Relaxed structures from a DFT study of a vacancy of Ca next to interstitial H in CaF2 (Fm-3m)

They can include metastable forms and reference structures, such as a clean host or a free molecule. Learned potentials proposed many of the starting structures, and made any amorphous part.

A periodic cell (Ca39F80H, charge -1), relaxed in HSEsol:
120
Lattice="-5.3992 8.0988 8.0988 -8.0988 8.0988 -5.3992 -8.0988 -5.3992 8.0988" pbc="T T T"
F -6.767 6.745 -4.048
F -4.084 4.046 -1.355
F -6.767 4.05 -1.353
F -9.56 6.741 -1.357
F -6.797 6.743 -1.356
F -9.382 9.435 -1.352
Ca -8.098 2.702 0.008
Ca -2.709 2.71 -0.003
Ca -5.412 5.388 0.002
Ca -8.096 8.099 0
Ca -10.828 10.77 0.006
Ca -10.819 5.408 0.06
F -6.741 1.332 1.296
F -4.057 1.334 1.286
F -12.155 3.985 1.335
F -6.758 4.049 1.349
F -4.052 4.05 1.344
F -9.382 6.747 1.336
F -6.721 6.752 1.349
F -9.372 9.441 1.342
F -12.15 12.203 1.339
F -1.358 1.359 1.352
F -9.457 4.051 1.36
F -12.009 6.602 1.499
F -12.001 9.579 1.48
Ca -8.077 0.064 2.713
Ca -2.72 0.06 2.708
Ca -16.197 2.708 2.703
Ca -10.808 2.696 2.711
Ca -5.397 2.691 2.738
Ca -13.496 5.437 2.692
Ca -8.095 5.401 2.71
Ca -10.828 8.104 2.671
Ca -13.49 10.755 2.657
F -6.883 1.497 3.908
F -3.91 1.499 3.902
F -12.183 1.345 4.046
F -14.857 4.048 4.05
F -9.449 4.045 4.048
F -6.745 6.785 4.043
F -9.439 9.457 4.04
F -14.854 14.86 4.047
F -6.505 -1.265 4.135
F -4.266 -1.287 4.113
F -9.515 1.335 4.051
F -12.151 4.044 4.05
F -6.737 4.121 4.057
F -4.048 4.128 4.051
F -9.441 6.748 4.056
F -14.836 6.756 4.121
F -12.147 6.75 4.129
F -14.831 9.44 4.119
F -12.15 9.437 4.105
F -14.848 12.15 4.052
F -12.14 12.151 4.053
H -5.404 -1.113 4.286
Ca -10.808 -0.007 5.393
Ca -13.511 2.701 5.388
Ca -8.058 2.674 5.403
Ca -16.194 5.41 5.402
Ca -10.79 5.393 5.396
Ca -5.391 5.424 5.398
Ca -13.49 8.097 5.425
Ca -8.102 8.113 5.389
Ca -16.171 10.78 5.397
Ca -10.808 10.791 5.386
Ca -13.525 13.492 5.394
Ca -8.077 -2.686 5.463
F -6.741 -4.104 6.731
F -9.515 -1.349 6.734
F -12.192 1.34 6.739
F -9.512 1.33 6.73
F -12.14 4.04 6.74
F -9.443 4.048 6.748
F -6.732 4.119 6.74
F -17.54 6.755 6.749
F -6.748 6.787 6.745
F -9.448 9.446 6.725
F -17.54 9.461 6.749
F -17.54 12.183 6.72
F -14.819 4.048 6.752
F -14.843 6.742 6.785
F -12.137 6.737 6.803
F -9.441 6.749 6.761
F -14.847 9.444 6.787
F -12.141 9.45 6.759
F -14.854 12.146 6.761
F -6.883 -1.491 6.897
F -6.894 1.492 6.892
Ca -8.058 0.003 8.073
Ca -10.788 2.66 8.06
Ca -13.498 5.398 8.1
Ca -8.072 5.397 8.081
Ca -16.201 8.088 8.113
Ca -10.792 8.098 8.098
Ca -18.891 10.798 8.098
F -9.449 -1.352 9.445
F -12.14 1.341 9.44
F -9.443 1.348 9.448
F -12.135 4.013 9.412
F -9.431 4.014 9.414
F -17.547 9.425 9.447
F -14.811 4.052 9.452
F -17.538 6.739 9.457
F -12.143 6.718 9.512
F -9.441 6.72 9.484
F -14.834 6.76 9.461
F -20.24 9.459 9.45
F -14.846 9.457 9.463
Ca -10.78 5.288 10.687
Ca -10.79 -0.004 10.793
Ca -13.498 2.701 10.798
Ca -16.176 5.396 10.796
Ca -18.907 8.085 10.791
F -12.137 1.403 12.137
F -12.143 4.112 12.117
F -17.51 6.744 12.143
F -14.729 6.747 12.146
F -14.834 4.061 12.159
F -14.846 4.063 14.856
